Relaxed structures: P3121 BaZnO2(10-10) on Fd-3m Ge(111)

2 cells of BaZnO2(10-10) on 6 of Ge(111), with [0001] along [1-21]; the film is strained by +3.4% and +2.4% in the plane and −2.7% along its normal. The learned potential PET-MAD placed the film on the substrate, for up to three pairs of terminations. DFT then relaxed up to 6 Å on each side of the interface, with the rest of the substrate held and the rest of the film rigid, and the same atoms of each slab alone.

The interface (24 Ba, 84 Ge, 6 H, 48 O and 24 Zn atoms), relaxed in r2SCAN+rVV10:
186
Lattice="0 6.9296 0 -12.0024 0 0 0 0 56" pbc="T T F"
H -9.992 1.156 6.763
H -5.991 1.156 6.763
H -1.99 1.156 6.763
H -11.992 4.621 6.763
H -7.991 4.621 6.763
H -3.99 4.621 6.763
Ge -9.993 1.157 8.305
Ge -5.992 1.157 8.305
Ge -1.992 1.157 8.305
Ge -11.994 4.622 8.305
Ge -7.993 4.622 8.305
Ge -3.992 4.622 8.305
Ge -11.994 2.312 9.084
Ge -7.994 2.312 9.084
Ge -3.993 2.312 9.084
Ge -9.994 5.776 9.084
Ge -5.993 5.776 9.084
Ge -1.992 5.776 9.084
Ge -11.995 2.311 11.529
Ge -7.994 2.311 11.529
Ge -3.993 2.311 11.529
Ge -9.994 5.775 11.529
Ge -5.994 5.775 11.529
Ge -1.993 5.775 11.529
Ge -11.995 0.001 12.351
Ge -7.995 0.001 12.351
Ge -3.994 0.001 12.351
Ge -9.995 3.465 12.351
Ge -5.994 3.465 12.351
Ge -1.994 3.465 12.351
Ge -8.002 0 14.8
Ge -4.001 0 14.8
Ge 0 0 14.8
Ge -10.002 3.465 14.8
Ge -6.001 3.465 14.8
Ge -2 3.465 14.8
Ge -10.002 1.155 15.617
Ge -6.001 1.155 15.617
Ge -2 1.155 15.617
Ge -8.002 4.62 15.617
Ge -4.001 4.62 15.617
Ge 0 4.62 15.617
Ge -10.002 1.155 18.067
Ge -6.001 1.155 18.067
Ge -2 1.155 18.067
Ge -8.002 4.62 18.067
Ge -4.001 4.62 18.067
Ge 0 4.62 18.067
Ge -8.002 2.31 18.883
Ge -4.001 2.31 18.883
Ge 0 2.31 18.883
Ge -10.002 5.775 18.883
Ge -6.001 5.775 18.883
Ge -2 5.775 18.883
Ge -8.002 2.31 21.333
Ge -4.001 2.31 21.333
Ge 0 2.31 21.333
Ge -10.002 5.775 21.333
Ge -6.001 5.775 21.333
Ge -2 5.775 21.333
Ge -8.002 0 22.15
Ge -4.001 0 22.15
Ge 0 0 22.15
Ge -10.002 3.465 22.15
Ge -6.001 3.465 22.15
Ge -2 3.465 22.15
Ge -11.986 0.03 24.629
Ge -8.031 0.001 24.6
Ge -3.947 0.046 24.596
Ge -10.017 3.423 24.623
Ge -1.964 3.445 24.595
Ge -5.98 3.464 24.576
Ge -6.001 1.125 25.338
Ge -7.986 4.595 25.342
Ge -3.97 4.645 25.296
Ge 0 4.64 25.408
Ge -1.967 1.175 25.539
Ge -9.99 1.131 25.562
Ge -3.959 4.655 27.74
Ge -6.109 1.295 27.804
Ge -7.945 4.388 27.806
Ge -12.001 4.612 27.845
Ge -1.984 1.287 28.046
Ge -6.042 5.816 28.041
Ge -9.916 1.189 28.065
Ge -9.879 5.601 28.602
Ge -4.111 2.417 28.686
Ge -2.011 5.817 28.719
Ge -11.943 2.418 28.92
Ge -7.925 2.271 29.158
O -9.823 5.051 30.336
O -2.196 5.741 30.489
Zn -4.631 3.147 30.933
Zn -10.861 3.332 31.009
Ba -4.688 6.744 31.074
Ba -11.544 6.841 31.185
O -9.831 1.889 31.864
O -3.548 1.949 31.975
O -5.408 4.336 32.169
O -11.574 4.295 32.535
Ba -8.216 4.501 32.495
Ba -2.155 4.373 32.787
Zn -8.462 0.997 32.932
O -6.712 0.105 32.97
Zn -2.418 1.019 33.2
O -0.696 0.196 33.433
O -3.697 6.424 33.73
Zn -5.463 5.647 33.836
O -9.615 6.447 33.839
Zn -11.348 5.643 34.021
Ba -5.275 2.191 34.156
Ba -11.066 2.231 34.275
O -8.375 2.471 34.37
O -2.65 2.406 34.624
O -6.32 4.72 35.258
O -0.321 4.706 35.37
Zn -7.627 3.293 35.956
Zn -1.626 3.293 35.956
Ba -8.045 6.756 35.957
Ba -2.044 6.756 35.957
O -6.338 1.851 36.557
O -0.336 1.851 36.557
O -8.49 4.165 37.439
O -2.489 4.165 37.439
Ba -11.15 4.47 37.688
Ba -5.149 4.47 37.688
Zn -11.391 0.989 37.989
Zn -5.389 0.989 37.989
O -9.693 0.077 38.071
O -3.692 0.077 38.071
O -6.691 6.51 38.78
O -0.69 6.51 38.78
Zn -8.389 5.599 38.862
Zn -2.388 5.599 38.862
Ba -8.149 2.123 39.168
Ba -2.148 2.123 39.168
O -11.485 2.423 39.408
O -5.484 2.423 39.408
O -9.324 4.729 40.298
O -3.322 4.729 40.298
Zn -10.628 3.293 40.897
Zn -4.627 3.293 40.897
Ba -11.046 6.756 40.897
Ba -5.045 6.756 40.897
O -9.338 1.851 41.497
O -3.337 1.851 41.497
O -11.491 4.165 42.38
O -5.49 4.165 42.38
Ba -8.149 4.47 42.628
Ba -2.148 4.47 42.628
Zn -8.39 0.989 42.929
Zn -2.389 0.989 42.929
O -6.692 0.077 43.012
O -0.691 0.077 43.012
O -9.692 6.51 43.72
O -3.691 6.51 43.72
Zn -11.389 5.599 43.803
Zn -5.388 5.599 43.803
Ba -11.15 2.123 44.109
Ba -5.149 2.123 44.109
O -8.485 2.423 44.348
O -2.483 2.423 44.348
O -6.411 4.713 45.212
O -0.41 4.713 45.212
Ba -7.915 6.875 45.708
Ba -1.914 6.875 45.708
Zn -7.584 3.227 45.874
Zn -1.582 3.227 45.874
O -6.241 1.818 46.415
O -0.24 1.818 46.415
O -8.478 3.763 47.556
O -2.477 3.763 47.556
Ba -11.186 4.275 47.671
Ba -5.184 4.275 47.671
O -9.621 6.765 47.818
O -3.62 6.765 47.818
Zn -11.261 0.856 48.004
Zn -5.26 0.856 48.004
Zn -8.272 5.477 48.275
Zn -2.271 5.477 48.275
O -6.693 6.42 48.406
O -0.692 6.42 48.406
Ba -7.945 1.766 49.167
Ba -1.944 1.766 49.167
O -11.491 2.324 49.206
O -5.49 2.324 49.206

The strained slab of P3121 BaZnO2(10-10) alone (24 Ba, 48 O and 24 Zn atoms), relaxed in r2SCAN+rVV10:
96
Lattice="0 6.9296 0 -12.0024 0 0 0 0 32" pbc="T T F"
O -9.245 4.929 6.699
O -3.244 4.929 6.699
Ba -10.946 6.612 7.064
Ba -4.945 6.612 7.064
Zn -10.135 3.432 7.309
Zn -4.134 3.432 7.309
O -9.63 1.703 7.792
O -3.629 1.703 7.792
O -11.407 4.23 8.582
O -5.406 4.23 8.582
Ba -7.952 4.632 8.911
Ba -1.951 4.632 8.911
Zn -8.347 1.048 9.108
Zn -2.346 1.048 9.108
O -6.636 0.117 9.193
O -0.635 0.117 9.193
Zn -11.26 5.632 10.043
Zn -5.259 5.632 10.043
O -9.603 6.557 9.962
O -3.602 6.557 9.962
Ba -11.116 2.13 10.257
Ba -5.115 2.13 10.257
O -8.407 2.482 10.517
O -2.405 2.482 10.517
O -6.269 4.793 11.433
O -0.267 4.793 11.433
Zn -7.556 3.338 12.034
Zn -1.555 3.338 12.034
Ba -7.974 6.801 12.035
Ba -1.973 6.801 12.035
O -6.266 1.896 12.635
O -0.265 1.896 12.635
O -8.419 4.21 13.518
O -2.418 4.21 13.518
Ba -11.079 4.514 13.766
Ba -5.077 4.514 13.766
O -9.622 0.121 14.15
O -3.62 0.121 14.15
Zn -11.319 1.034 14.067
Zn -5.318 1.034 14.067
Zn -8.318 5.643 14.941
Zn -2.316 5.643 14.941
O -6.62 6.555 14.858
O -0.619 6.555 14.858
Ba -8.078 2.168 15.247
Ba -2.077 2.168 15.247
O -11.414 2.468 15.486
O -5.413 2.468 15.486
O -9.253 4.773 16.376
O -3.251 4.773 16.376
Zn -10.557 3.338 16.975
Zn -4.556 3.338 16.975
Ba -10.975 6.801 16.976
Ba -4.973 6.801 16.976
O -9.267 1.896 17.576
O -3.266 1.896 17.576
O -11.42 4.21 18.458
O -5.419 4.21 18.458
Ba -8.078 4.514 18.707
Ba -2.077 4.514 18.707
Zn -8.319 1.034 19.007
Zn -2.317 1.034 19.007
O -6.621 0.121 19.09
O -0.62 0.121 19.09
O -9.62 6.555 19.799
O -3.619 6.555 19.799
Zn -11.318 5.643 19.881
Zn -5.317 5.643 19.881
Ba -11.079 2.168 20.187
Ba -5.078 2.168 20.187
O -8.413 2.468 20.427
O -2.412 2.468 20.427
O -6.34 4.757 21.29
O -0.339 4.757 21.29
Ba -7.844 6.92 21.787
Ba -1.843 6.92 21.787
Zn -7.512 3.272 21.953
Zn -1.511 3.272 21.953
O -6.17 1.863 22.493
O -0.169 1.863 22.493
O -8.407 3.808 23.634
O -2.406 3.808 23.634
Ba -11.115 4.319 23.749
Ba -5.113 4.319 23.749
O -9.55 6.81 23.896
O -3.549 6.81 23.896
Zn -11.189 0.901 24.082
Zn -5.188 0.901 24.082
Zn -8.201 5.522 24.353
Zn -2.2 5.522 24.353
O -6.622 6.465 24.484
O -0.621 6.465 24.484
Ba -7.874 1.811 25.246
Ba -1.873 1.811 25.246
O -11.42 2.369 25.285
O -5.419 2.369 25.285

The interface (24 Ba, 84 Ge, 6 H, 48 O and 24 Zn atoms), relaxed in r2SCAN+rVV10:
186
Lattice="0 6.9296 0 -12.0024 0 0 0 0 56" pbc="T T F"
H -9.992 1.156 6.602
H -5.991 1.156 6.602
H -1.99 1.156 6.602
H -11.992 4.621 6.602
H -7.991 4.621 6.602
H -3.99 4.621 6.602
Ge -9.993 1.157 8.144
Ge -5.992 1.157 8.144
Ge -1.992 1.157 8.144
Ge -11.994 4.622 8.144
Ge -7.993 4.622 8.144
Ge -3.992 4.622 8.144
Ge -11.994 2.312 8.923
Ge -7.994 2.312 8.923
Ge -3.993 2.312 8.923
Ge -9.994 5.776 8.923
Ge -5.993 5.776 8.923
Ge -1.992 5.776 8.923
Ge -11.995 2.311 11.368
Ge -7.994 2.311 11.368
Ge -3.993 2.311 11.368
Ge -9.994 5.775 11.368
Ge -5.994 5.775 11.368
Ge -1.993 5.775 11.368
Ge -11.995 0.001 12.19
Ge -7.995 0.001 12.19
Ge -3.994 0.001 12.19
Ge -9.995 3.465 12.19
Ge -5.994 3.465 12.19
Ge -1.994 3.465 12.19
Ge -8.002 0 14.639
Ge -4.001 0 14.639
Ge 0 0 14.639
Ge -10.002 3.465 14.639
Ge -6.001 3.465 14.639
Ge -2 3.465 14.639
Ge -10.002 1.155 15.456
Ge -6.001 1.155 15.456
Ge -2 1.155 15.456
Ge -8.002 4.62 15.456
Ge -4.001 4.62 15.456
Ge 0 4.62 15.456
Ge -10.002 1.155 17.906
Ge -6.001 1.155 17.906
Ge -2 1.155 17.906
Ge -8.002 4.62 17.906
Ge -4.001 4.62 17.906
Ge 0 4.62 17.906
Ge -8.002 2.31 18.723
Ge -4.001 2.31 18.723
Ge 0 2.31 18.723
Ge -10.002 5.775 18.723
Ge -6.001 5.775 18.723
Ge -2 5.775 18.723
Ge -8.002 2.31 21.173
Ge -4.001 2.31 21.173
Ge 0 2.31 21.173
Ge -10.002 5.775 21.173
Ge -6.001 5.775 21.173
Ge -2 5.775 21.173
Ge -8.002 0 21.989
Ge -4.001 0 21.989
Ge 0 0 21.989
Ge -10.002 3.465 21.989
Ge -6.001 3.465 21.989
Ge -2 3.465 21.989
Ge -3.985 0.019 24.408
Ge -5.997 3.446 24.395
Ge -8.004 6.925 24.447
Ge -10.016 3.484 24.457
Ge -1.98 3.462 24.502
Ge -0.019 6.912 24.461
Ge -5.981 1.141 25.201
Ge -10.025 1.16 25.206
Ge -7.967 4.586 25.233
Ge -4.035 4.642 25.173
Ge -2.008 1.123 25.314
Ge -11.984 4.626 25.424
Ge -6.005 1.231 27.619
Ge -10.074 1.269 27.622
Ge -4.102 4.581 27.594
Ge -7.878 4.49 27.679
Ge -1.964 1.148 27.784
Ge -0.022 4.477 28.003
Ge -9.725 5.896 28.334
Ge -3.994 2.292 28.54
Ge -2.173 5.683 28.534
Ge -8.019 2.166 28.593
Ge -6.034 5.912 28.578
Ge 0.001 2.096 28.926
O -9.234 6.089 30.147
Zn -10.936 5.098 30.344
O -2.725 5.447 30.325
Zn -4.101 3.817 30.354
O -6.311 6.25 30.356
Zn -7.907 0.643 30.603
Zn -1.664 0.142 31.166
Ba -7.573 4.031 31.314
O -0.13 6.099 31.453
Ba -1.093 3.605 31.731
O -10.532 3.797 31.698
O -5.043 3.811 31.958
O -2.54 1.302 32.341
O -8.346 1.283 32.36
Ba -4.427 6.209 32.825
Zn -9.761 2.612 32.974
Zn -3.895 2.688 33.034
Ba -10.145 6.234 33.089
O -8.509 4.081 33.7
O -2.641 4.147 33.685
O -10.726 1.776 34.428
O -4.67 1.762 34.501
Ba -7.302 1.551 34.744
Ba -1.393 1.428 34.812
Zn -1.58 4.99 35.048
Zn -7.528 4.99 35.058
O -5.84 5.904 35.101
O -11.875 5.888 35.192
O -8.862 6.395 35.836
O -2.861 6.395 35.836
Zn -10.56 0.377 35.919
Zn -4.559 0.377 35.919
Ba -10.321 3.852 36.225
Ba -4.319 3.852 36.225
O -7.655 3.552 36.464
O -1.654 3.552 36.464
O -11.495 1.247 37.354
O -5.494 1.247 37.354
Zn -6.798 2.682 37.953
Zn -0.797 2.682 37.953
Ba -7.216 6.149 37.953
Ba -1.215 6.149 37.953
O -11.509 4.124 38.554
O -5.508 4.124 38.554
O -7.661 1.811 39.436
O -1.66 1.811 39.436
Ba -10.32 1.506 39.685
Ba -4.319 1.506 39.685
Zn -10.561 4.986 39.985
Zn -4.56 4.986 39.985
O -8.863 5.899 40.068
O -2.862 5.899 40.068
O -11.863 6.395 40.777
O -5.862 6.395 40.777
Zn -7.559 0.377 40.859
Zn -1.558 0.377 40.859
Ba -7.32 3.852 41.165
Ba -1.319 3.852 41.165
O -10.656 3.552 41.405
O -4.655 3.552 41.405
O -8.494 1.247 42.294
O -2.493 1.247 42.294
Zn -9.799 2.682 42.893
Zn -3.797 2.682 42.893
Ba -10.217 6.149 42.894
Ba -4.215 6.149 42.894
O -8.509 4.124 43.494
O -2.508 4.124 43.494
O -10.69 1.794 44.348
O -4.688 1.794 44.348
Ba -7.334 1.511 44.643
Ba -1.333 1.511 44.643
Zn -7.565 4.984 44.932
Zn -1.564 4.984 44.932
O -11.857 5.909 45.058
O -5.856 5.909 45.058
O -8.826 6.398 45.694
O -2.825 6.398 45.694
Zn -10.513 0.39 45.788
Zn -4.512 0.39 45.788
Ba -10.366 3.868 46.07
Ba -4.365 3.868 46.07
O -7.689 3.572 46.331
O -1.688 3.572 46.331
O -11.419 1.197 47.268
O -5.418 1.197 47.268
Ba -7.093 6.184 47.798
Ba -1.092 6.184 47.798
Zn -6.88 2.712 47.881
Zn -0.879 2.712 47.881
O -11.485 3.989 48.431
O -5.484 3.989 48.431
O -7.976 1.503 48.844
O -1.975 1.503 48.844
Ba -10.264 1.995 49.364
Ba -4.263 1.995 49.364

The strained slab of P3121 BaZnO2(10-10) alone (24 Ba, 48 O and 24 Zn atoms), relaxed in r2SCAN+rVV10:
96
Lattice="0 6.9296 0 -12.0024 0 0 0 0 32" pbc="T T F"
Zn -10.535 4.951 6.597
Zn -4.534 4.951 6.597
O -8.813 5.573 6.57
O -2.811 5.573 6.57
Ba -7.372 3.582 7.327
Ba -1.371 3.582 7.327
O -11.977 6.006 7.269
O -5.976 6.006 7.269
Zn -7.629 6.866 7.282
Zn -1.627 6.866 7.282
O -10.822 3.315 7.523
O -4.821 3.315 7.523
O -8.333 1.263 8.421
O -2.332 1.263 8.421
Zn -9.835 2.628 8.983
Zn -3.834 2.628 8.983
Ba -10.21 6.259 9.176
Ba -4.209 6.258 9.176
O -8.547 4.071 9.679
O -2.546 4.071 9.679
O -10.634 1.76 10.519
O -4.633 1.76 10.519
Ba -7.333 1.519 10.828
Ba -1.332 1.519 10.828
Zn -7.564 4.968 11.079
Zn -1.563 4.968 11.079
O -11.871 5.879 11.257
O -5.87 5.879 11.257
O -8.863 6.39 11.898
O -2.862 6.39 11.898
Zn -10.561 0.372 11.98
Zn -4.56 0.372 11.98
Ba -10.322 3.848 12.286
Ba -4.321 3.848 12.286
O -7.656 3.548 12.526
O -1.655 3.548 12.526
O -11.496 1.242 13.415
O -5.495 1.242 13.415
Zn -6.799 2.678 14.014
Zn -0.798 2.678 14.014
Ba -7.217 6.144 14.015
Ba -1.216 6.144 14.015
O -11.511 4.12 14.615
O -5.509 4.12 14.615
O -7.662 1.806 15.498
O -1.661 1.806 15.498
Ba -10.322 1.501 15.746
Ba -4.32 1.501 15.746
Zn -10.562 4.982 16.047
Zn -4.561 4.982 16.047
O -8.865 5.894 16.13
O -2.863 5.894 16.13
O -11.864 6.39 16.838
O -5.863 6.39 16.838
Zn -7.561 0.372 16.921
Zn -1.559 0.372 16.921
Ba -7.321 3.848 17.227
Ba -1.32 3.848 17.227
O -10.657 3.548 17.466
O -4.656 3.548 17.466
O -8.495 1.242 18.356
O -2.494 1.242 18.356
Zn -9.8 2.678 18.955
Zn -3.798 2.678 18.955
Ba -10.218 6.144 18.955
Ba -4.216 6.144 18.955
O -8.51 4.12 19.556
O -2.509 4.12 19.556
O -10.691 1.789 20.41
O -4.69 1.789 20.41
Ba -7.335 1.506 20.705
Ba -1.334 1.506 20.705
Zn -7.566 4.98 20.993
Zn -1.565 4.98 20.993
O -11.858 5.905 21.12
O -5.857 5.905 21.12
Zn -10.514 0.386 21.85
Zn -4.513 0.386 21.85
O -8.828 6.394 21.756
O -2.826 6.394 21.756
Ba -10.367 3.864 22.132
Ba -4.366 3.864 22.132
O -7.69 3.568 22.393
O -1.689 3.568 22.393
O -11.42 1.193 23.329
O -5.419 1.193 23.329
Zn -6.881 2.707 23.943
Zn -0.88 2.707 23.943
Ba -7.095 6.18 23.86
Ba -1.093 6.18 23.86
O -11.486 3.984 24.493
O -5.485 3.984 24.493
O -7.978 1.498 24.906
O -1.976 1.498 24.906
Ba -10.265 1.99 25.425
Ba -4.264 1.99 25.425

The interface (24 Ba, 84 Ge, 6 H, 48 O and 24 Zn atoms), relaxed in r2SCAN+rVV10:
186
Lattice="0 6.9296 0 -12.0024 0 0 0 0 57.6" pbc="T T F"
H -9.992 1.156 7.3
H -5.991 1.156 7.3
H -1.99 1.156 7.3
H -11.992 4.621 7.3
H -7.991 4.621 7.3
H -3.99 4.621 7.3
Ge -9.993 1.157 8.841
Ge -5.992 1.157 8.841
Ge -1.992 1.157 8.841
Ge -11.994 4.622 8.841
Ge -7.993 4.622 8.841
Ge -3.992 4.622 8.841
Ge -11.994 2.312 9.62
Ge -7.994 2.312 9.62
Ge -3.993 2.312 9.62
Ge -9.994 5.776 9.62
Ge -5.993 5.776 9.62
Ge -1.992 5.776 9.62
Ge -11.995 2.311 12.066
Ge -7.994 2.311 12.066
Ge -3.993 2.311 12.066
Ge -9.994 5.775 12.066
Ge -5.994 5.775 12.066
Ge -1.993 5.775 12.066
Ge -11.995 0.001 12.888
Ge -7.995 0.001 12.888
Ge -3.994 0.001 12.888
Ge -9.995 3.465 12.888
Ge -5.994 3.465 12.888
Ge -1.994 3.465 12.888
Ge -8.002 0 15.337
Ge -4.001 0 15.337
Ge 0 0 15.337
Ge -10.002 3.465 15.337
Ge -6.001 3.465 15.337
Ge -2 3.465 15.337
Ge -10.002 1.155 16.153
Ge -6.001 1.155 16.153
Ge -2 1.155 16.153
Ge -8.002 4.62 16.153
Ge -4.001 4.62 16.153
Ge 0 4.62 16.153
Ge -10.002 1.155 18.603
Ge -6.001 1.155 18.603
Ge -2 1.155 18.603
Ge -8.002 4.62 18.603
Ge -4.001 4.62 18.603
Ge 0 4.62 18.603
Ge -8.002 2.31 19.42
Ge -4.001 2.31 19.42
Ge 0 2.31 19.42
Ge -10.002 5.775 19.42
Ge -6.001 5.775 19.42
Ge -2 5.775 19.42
Ge -8.002 2.31 21.87
Ge -4.001 2.31 21.87
Ge 0 2.31 21.87
Ge -10.002 5.775 21.87
Ge -6.001 5.775 21.87
Ge -2 5.775 21.87
Ge -8.002 0 22.687
Ge -4.001 0 22.687
Ge 0 0 22.687
Ge -10.002 3.465 22.687
Ge -6.001 3.465 22.687
Ge -2 3.465 22.687
Ge -4.038 0.015 25.117
Ge -6.071 3.472 25.13
Ge -1.99 3.467 25.142
Ge -8.074 -0.001 25.153
Ge -10.047 3.456 25.158
Ge -11.979 6.891 25.164
Ge -4.037 4.604 25.831
Ge -2.007 1.124 25.883
Ge -6.05 1.152 25.94
Ge -8.067 4.624 25.971
Ge -10.039 1.171 26.08
Ge -0.014 4.594 26.069
Ge -2.092 0.925 28.35
Ge -4.091 4.709 28.27
Ge -6.122 1.031 28.446
Ge -4.065 2.274 28.424
Ge -8.091 4.752 28.412
Ge -10.101 1.127 28.596
Ge -0.087 4.667 28.567
Ge -8.026 2.429 29.238
Ge -0.261 2.231 29.285
Ge -6.055 5.704 29.43
Ge -2.165 5.652 29.48
Ge -10.048 5.801 29.579
O -7.906 2.719 31.031
O -0.429 2.02 31.101
Ba -4.864 3.211 31.379
Ba -10.311 3.333 31.675
O -5.855 1.095 32.496
Ba -7.537 6.197 32.577
Zn -1.496 2.528 32.687
Ba -1.87 5.764 32.842
Zn -7.258 2.366 32.893
O -3.094 3.499 33.048
O -0.061 3.859 33.413
O -6.352 4.055 33.415
O -1.666 1.183 34.121
O -8.573 1.671 34.078
Ba -11.056 1.184 34.649
Ba -4.584 1.331 34.575
Zn -5.13 4.814 34.743
Zn -11.088 4.694 34.849
O -9.432 5.683 34.823
O -3.463 5.771 35.022
O -6.419 6.311 35.489
Zn -8.145 0.219 35.554
O -0.407 5.981 35.719
Zn -2.025 0.064 35.76
Ba -1.944 3.61 35.824
Ba -7.882 3.698 35.877
O -11.256 3.249 36.207
O -5.204 3.397 36.208
O -9.001 1.059 37.073
O -2.999 1.059 37.073
Zn -10.305 2.494 37.672
Zn -4.304 2.494 37.672
Ba -10.723 5.961 37.673
Ba -4.722 5.961 37.673
O -9.015 3.936 38.273
O -3.014 3.936 38.273
O -11.168 1.622 39.155
O -5.167 1.622 39.155
Ba -7.826 1.317 39.404
Ba -1.825 1.317 39.404
Zn -8.067 4.798 39.705
Zn -2.066 4.798 39.705
O -6.369 5.71 39.787
O -0.368 5.71 39.787
O -9.369 6.206 40.496
O -3.367 6.206 40.496
Zn -11.066 0.189 40.578
Zn -5.065 0.189 40.578
Ba -10.827 3.664 40.884
Ba -4.826 3.664 40.884
O -8.162 3.364 41.124
O -2.16 3.364 41.124
O -6 1.059 42.013
O 0.001 1.059 42.013
Zn -7.304 2.494 42.612
Zn -1.303 2.494 42.612
Ba -7.722 5.961 42.613
Ba -1.721 5.961 42.613
O -6.015 3.936 43.213
O -0.013 3.936 43.213
O -8.167 1.622 44.095
O -2.166 1.622 44.095
Ba -10.827 1.317 44.344
Ba -4.826 1.317 44.344
Zn -11.068 4.798 44.645
Zn -5.066 4.798 44.645
O -9.37 5.71 44.727
O -3.369 5.71 44.727
O -6.368 6.206 45.436
O -0.367 6.206 45.436
Zn -8.068 0.197 45.554
Zn -2.066 0.197 45.554
Ba -7.832 3.637 45.821
Ba -1.831 3.637 45.821
O -11.118 3.405 46.102
O -5.117 3.405 46.102
O -9.045 1.106 46.95
O -3.044 1.106 46.95
Ba -10.708 5.824 47.476
Ba -4.706 5.824 47.476
Zn -10.335 2.533 47.648
Zn -4.334 2.533 47.648
O -8.834 3.904 48.225
O -2.832 3.904 48.225
O -11.326 1.86 49.109
O -5.324 1.86 49.109
Ba -7.871 1.591 49.314
Ba -1.869 1.591 49.314
Zn -8.129 5.233 49.357
Zn -2.128 5.233 49.357
O -6.476 6.083 49.372
O -0.475 6.083 49.372
Zn -11.035 0.218 50.029
Zn -5.034 0.218 50.029
O -9.312 6.529 50.063
O -3.311 6.529 50.063

The strained slab of P3121 BaZnO2(10-10) alone (24 Ba, 48 O and 24 Zn atoms), relaxed in r2SCAN+rVV10:
96
Lattice="0 6.9296 0 -12.0024 0 0 0 0 32" pbc="T T F"
Ba -10.963 3.162 6.58
Ba -4.968 3.163 6.578
O -8.645 3.657 7.036
O -2.651 3.656 7.04
O -6.186 1.159 7.497
O -0.185 1.16 7.495
Zn -1.593 2.438 8.049
Zn -7.594 2.438 8.05
Ba -7.786 5.906 8.153
Ba -1.788 5.905 8.152
O -6.106 3.95 8.665
O -0.104 3.953 8.661
O -8.398 1.589 9.602
O -2.391 1.589 9.604
Ba -11.07 1.286 9.865
Ba -5.065 1.289 9.864
Zn -11.198 4.764 10.138
Zn -5.196 4.765 10.139
O -9.508 5.68 10.239
O -3.506 5.68 10.239
O -6.544 6.182 10.864
O -0.543 6.179 10.868
Zn -8.254 0.173 11.009
Zn -2.252 0.172 11.01
Ba -8.035 3.639 11.295
Ba -2.032 3.639 11.296
O -11.381 3.355 11.572
O -5.38 3.357 11.574
O -9.193 1.04 12.442
O -3.192 1.04 12.442
Zn -10.497 2.475 13.041
Zn -4.496 2.475 13.041
Ba -10.915 5.942 13.042
Ba -4.914 5.942 13.042
O -9.208 3.917 13.642
O -3.206 3.917 13.642
O -11.36 1.603 14.524
O -5.359 1.603 14.524
Ba -8.019 1.298 14.773
Ba -2.017 1.298 14.773
Zn -8.259 4.779 15.073
Zn -2.258 4.779 15.073
O -6.562 5.691 15.156
O -0.56 5.691 15.156
Zn -11.259 0.17 15.947
Zn -5.257 0.17 15.947
O -9.561 6.187 15.865
O -3.56 6.187 15.865
Ba -11.019 3.645 16.253
Ba -5.018 3.645 16.253
O -8.354 3.345 16.493
O -2.353 3.345 16.493
O -6.192 1.04 17.382
O -0.191 1.04 17.382
Zn -7.497 2.475 17.981
Zn -1.495 2.475 17.981
Ba -7.915 5.942 17.982
Ba -1.913 5.942 17.982
O -6.207 3.917 18.582
O -0.206 3.917 18.582
O -8.36 1.603 19.464
O -2.358 1.603 19.464
Ba -11.019 1.298 19.713
Ba -5.018 1.298 19.713
Zn -11.26 4.779 20.014
Zn -5.259 4.779 20.014
O -9.562 5.691 20.096
O -3.561 5.691 20.096
O -6.56 6.187 20.805
O -0.559 6.187 20.805
Zn -8.26 0.178 20.923
Zn -2.259 0.178 20.923
Ba -8.024 3.618 21.19
Ba -2.023 3.618 21.19
O -11.311 3.386 21.471
O -5.309 3.386 21.471
O -9.237 1.087 22.319
O -3.236 1.087 22.319
Ba -10.9 5.805 22.845
Ba -4.899 5.805 22.845
Zn -10.528 2.514 23.017
Zn -4.527 2.514 23.017
O -9.026 3.885 23.594
O -3.025 3.885 23.594
O -11.518 1.841 24.478
O -5.517 1.841 24.478
Ba -8.063 1.572 24.683
Ba -2.062 1.572 24.683
Zn -8.322 5.214 24.726
Zn -2.32 5.214 24.726
O -6.668 6.064 24.741
O -0.667 6.064 24.741
Zn -11.227 0.199 25.398
Zn -5.226 0.199 25.398
O -9.504 6.51 25.431
O -3.503 6.51 25.431
